Relaxed surfaces of TaNi4Al3 (Im-3m)

Miller indices refer to the conventional cell with roughly a = 5.8 Å. A slab's termination, or an adsorbate's site, needn't be the most stable one. Unless it was free, the lattice is the bulk crystal's, which may come from another functional.

A (110) slab (9 Al, 12 Ni and 3 Ta atoms), relaxed in r2SCAN with the first 8 atoms held:
24
Lattice="5.0722 0 0 -1.6907 4.7821 0 0 0 25.2536" pbc="T T F"
Al 0 0 11.591
Ni 2.536 0 11.591
Ni -0.845 2.391 11.591
Ta 1.691 2.391 11.591
Ni 0.845 1.196 13.662
Al 3.381 1.196 13.662
Al 0 3.587 13.662
Ni 2.536 3.587 13.662
Ta 0 0 7.357
Al 1.691 2.391 7.47
Ni 2.536 0 7.619
Ni -0.845 2.391 7.619
Ni 0.803 1.135 9.493
Ni 2.579 3.647 9.493
Al 3.369 1.204 9.554
Al 0.012 3.578 9.554
Ni 2.536 0 15.69
Ni -0.845 2.391 15.69
Al 1.691 2.391 15.699
Ta 0 0 15.802
Ni 0.872 1.233 17.693
Ni 2.51 3.549 17.693
Al 3.358 1.212 17.808
Al 0.024 3.57 17.808

A (211) slab (15 Al, 20 Ni and 5 Ta atoms), relaxed in r2SCAN:
40
Lattice="5.0722 0 0 0 8.2829 0 0 0 26.8553" pbc="T T F"
Al 0 2.101 7.622
Ni 2.476 2.096 7.786
Ta 3.43 8.268 8.539
Al 3.395 4.142 8.643
Ni 0.885 0.1 8.813
Ni 0.897 4.084 8.762
Al 1.732 6.234 9.754
Ni 4.303 6.246 9.784
Ni 4.182 1.948 9.981
Al 1.687 2.055 9.989
Ta 0.005 4.152 10.991
Ni 2.612 8.24 10.993
Ni 2.552 4.174 11.06
Al 0.032 8.248 11.063
Ni 0.888 6.214 12.206
Al 3.41 6.212 12.225
Ni 0.798 2.09 12.302
Al 3.367 2.077 12.252
Ni 4.227 4.142 13.428
Al 1.691 4.166 13.428
Ta 1.691 8.281 13.428
Ni 4.227 8.28 13.428
Al 0.015 2.077 14.603
Ni 2.584 2.09 14.553
Ni 2.493 6.214 14.65
Al 5.043 6.212 14.63
Ni 0.829 4.174 15.795
Al 3.35 8.248 15.792
Ta 3.376 4.152 15.865
Ni 0.769 8.24 15.862
Ni 4.271 1.948 16.874
Al 1.695 2.055 16.866
Al 1.65 6.234 17.102
Ni 4.151 6.246 17.071
Ni 2.496 0.1 18.042
Ni 2.484 4.084 18.093
Al 5.059 4.142 18.213
Ta 5.023 8.268 18.317
Ni 0.905 2.096 19.069
Al 3.382 2.101 19.234

A (321) slab (21 Al, 28 Ni and 7 Ta atoms), relaxed in r2SCAN with the first 24 atoms held:
56
Lattice="5.0722 0 0 -1.6907 12.6523 0 0 0 26.6399" pbc="T T F"
Al 0 1.356 11.363
Ni 2.536 1.356 11.363
Ni -0.845 7.682 11.363
Al 1.691 7.682 11.363
Al 0 5.422 12.146
Ni 2.536 5.422 12.146
Ni -0.845 11.749 12.146
Ta 1.691 11.749 12.146
Ni 0.845 3.163 12.929
Al 3.381 3.163 12.929
Al 0 9.489 12.929
Ni 2.536 9.489 12.929
Al 1.691 0.904 13.711
Ni 4.227 0.904 13.711
Ni 0.845 7.23 13.711
Ta 3.381 7.23 13.711
Al 1.691 4.971 14.494
Ni 4.227 4.971 14.494
Ni 0.845 11.297 14.494
Al 3.381 11.297 14.494
Ta 0 2.711 15.277
Ni 2.536 2.711 15.277
Ni -0.845 9.037 15.277
Al 1.691 9.037 15.277
Ta -1.671 12.574 7.498
Ni 0.863 12.54 7.774
Al 1.736 10.328 8.257
Ni -0.815 10.433 8.437
Ta -0.004 8.094 8.911
Al 3.472 1.789 9.024
Ni 0.947 1.547 9.13
Ni 2.538 8.162 9.159
Al 3.397 5.881 9.786
Ni 2.664 12.171 9.832
Ni 0.862 5.969 9.941
Al 0.064 12.112 9.919
Ta 1.64 3.632 10.377
Ni 4.173 3.633 10.615
Ni 0.803 9.834 10.587
Al 3.375 9.904 10.637
Ni 0.832 0.438 16.004
Al 3.367 0.452 16.007
Al 0.014 6.753 16.128
Ni 2.521 6.779 16.068
Ni 0.836 4.459 16.73
Ni 2.549 10.879 16.714
Al 3.35 4.517 16.824
Ta 0.012 10.842 16.892
Ni 4.192 2.198 17.499
Ni 0.858 8.637 17.512
Al 1.696 2.254 17.63
Al 3.362 8.582 17.615
Ni 2.575 0.046 18.245
Al -0.007 0.056 18.393
Ni -0.793 10.447 19.024
Al 1.782 10.454 19.024

A (111) slab (21 Al, 28 Ni and 7 Ta atoms), relaxed in r2SCAN with the first 20 atoms held:
56
Lattice="8.2829 0 0 4.1414 7.1732 0 0 0 26.7352" pbc="T T F"
Ta 4.141 2.391 11.677
Al 8.283 2.391 11.677
Al 6.212 5.978 11.677
Al 10.354 5.978 11.677
Ni 0 0 12.522
Ni 4.141 0 12.522
Ni 2.071 3.587 12.522
Ni 6.212 3.587 12.522
Al 2.071 1.196 13.368
Al 6.212 1.196 13.368
Al 4.141 4.782 13.368
Ta 8.283 4.782 13.368
Ni 4.141 2.391 14.213
Ni 8.283 2.391 14.213
Ni 6.212 5.978 14.213
Ni 10.354 5.978 14.213
Ta 0 0 15.058
Al 4.141 0 15.058
Al 2.071 3.587 15.058
Al 6.212 3.587 15.058
Ni 4.141 7.142 7.701
Ni 4.141 0.024 7.821
Ta 8.283 4.78 8.244
Al 2.102 1.224 8.352
Al 6.181 1.224 8.352
Al 4.141 4.737 8.407
Ni 6.293 5.958 9.126
Ni 10.273 5.958 9.126
Ni 4.141 2.386 9.205
Ni 8.283 2.429 9.161
Al 2.074 3.587 9.941
Al 6.209 3.587 9.941
Ta 4.141 7.171 9.941
Al 8.283 7.153 10.101
Ni 8.283 4.741 10.72
Ni 2.064 1.199 10.849
Ni 6.219 1.199 10.849
Ni 4.141 4.777 10.864
Ni 2.088 1.215 15.851
Ni 6.195 1.215 15.851
Ni 4.141 4.747 15.866
Ni 8.283 4.743 15.999
Al 6.232 5.97 16.632
Al 10.334 5.97 16.632
Al 8.283 2.394 16.77
Ta 4.141 2.39 16.926
Ni 8.283 0.002 17.516
Ni 6.227 3.621 17.568
Ni 10.339 3.621 17.568
Ni 8.283 7.113 17.605
Al 2.01 1.171 18.316
Al 6.273 1.171 18.316
Al 4.141 4.841 18.371
Ta 8.283 4.784 18.523
Ni 6.185 6.004 18.912
Ni 10.381 6.004 18.912
